Relaxed structures: P-3m1 CaZn2As2(10-11) on P63mc ZnO(10-10)

2 cells of CaZn2As2(10-11) on 4 of ZnO(10-10), with [1-210] along [2-42-3]; the film is strained by +4.4% and −0.5% in the plane and −0.9% along its normal. The learned potential PET-MAD placed the film on the substrate, for up to three pairs of terminations. DFT then relaxed up to 6 Å on each side of the interface, with the rest of the substrate held and the rest of the film rigid, and the same atoms of each slab alone.

The strained slab of P-3m1 CaZn2As2(10-11) alone (28 As, 14 Ca and 28 Zn atoms), relaxed in r2SCAN+rVV10:
70
Lattice="6.4641 5.2019 0 -6.4641 5.2019 0 0 0 33.6" pbc="T T F"
Zn -2.095 4.316 7.017
Zn 1.136 6.917 7.017
As -4.503 4.03 7.066
As -1.271 6.631 7.066
Ca 2.271 1.869 7.39
As -0.672 2.362 7.44
Ca 5.503 4.47 7.39
As 2.56 4.963 7.44
Zn 0.29 4.509 8.357
Zn 3.522 7.11 8.357
Zn -4.737 4.373 9.548
Zn -1.505 6.974 9.548
As -3.895 6.676 10.285
As -0.663 9.276 10.285
Ca -0.397 1.968 10.495
Ca 2.835 4.57 10.494
As -0.142 5.059 10.733
As 3.091 7.66 10.733
Zn -2.538 4.748 11.403
Zn 0.694 7.349 11.403
Zn 2.288 1.846 12.741
Zn 5.521 4.447 12.741
As -0.094 1.54 13.436
As 3.138 4.141 13.436
Ca 0.178 4.625 13.649
Ca 3.41 7.226 13.649
As -2.782 5.112 13.864
As 0.45 7.713 13.864
Zn -5.168 4.807 14.558
Zn -1.936 7.408 14.558
Zn -0.341 1.905 15.896
Zn 2.891 4.506 15.896
As 0.509 4.2 16.591
As 3.741 6.801 16.591
Ca -2.451 4.684 16.804
Ca 0.781 7.285 16.804
As -5.411 5.171 17.019
As -2.179 7.772 17.019
Zn 1.899 2.265 17.713
Zn 5.131 4.866 17.713
Zn 0.261 4.565 19.051
Zn 3.493 7.166 19.051
As -2.121 4.259 19.745
As 1.111 6.859 19.745
Ca -5.081 4.743 19.959
Ca -1.849 7.344 19.959
As 1.655 2.63 20.174
As 4.887 5.23 20.174
Zn -0.731 2.324 20.867
Zn 2.501 4.925 20.867
Zn -2.368 4.624 22.206
Zn 0.864 7.225 22.206
As -4.772 4.321 22.854
As -1.54 6.922 22.854
Ca 1.954 2.202 23.111
Ca 5.186 4.803 23.111
As -1.008 2.703 23.324
As 2.224 5.304 23.324
Zn -0.174 5.018 24.047
Zn 3.058 7.619 24.047
Zn -5.197 4.855 25.219
Zn -1.965 7.456 25.219
As 2.22 1.816 26.15
As 5.452 4.417 26.15
Ca -0.722 2.302 26.229
Ca 2.51 4.903 26.229
As -0.42 5.356 26.526
As 2.812 7.957 26.526
Zn -2.83 5.076 26.597
Zn 0.402 7.677 26.597
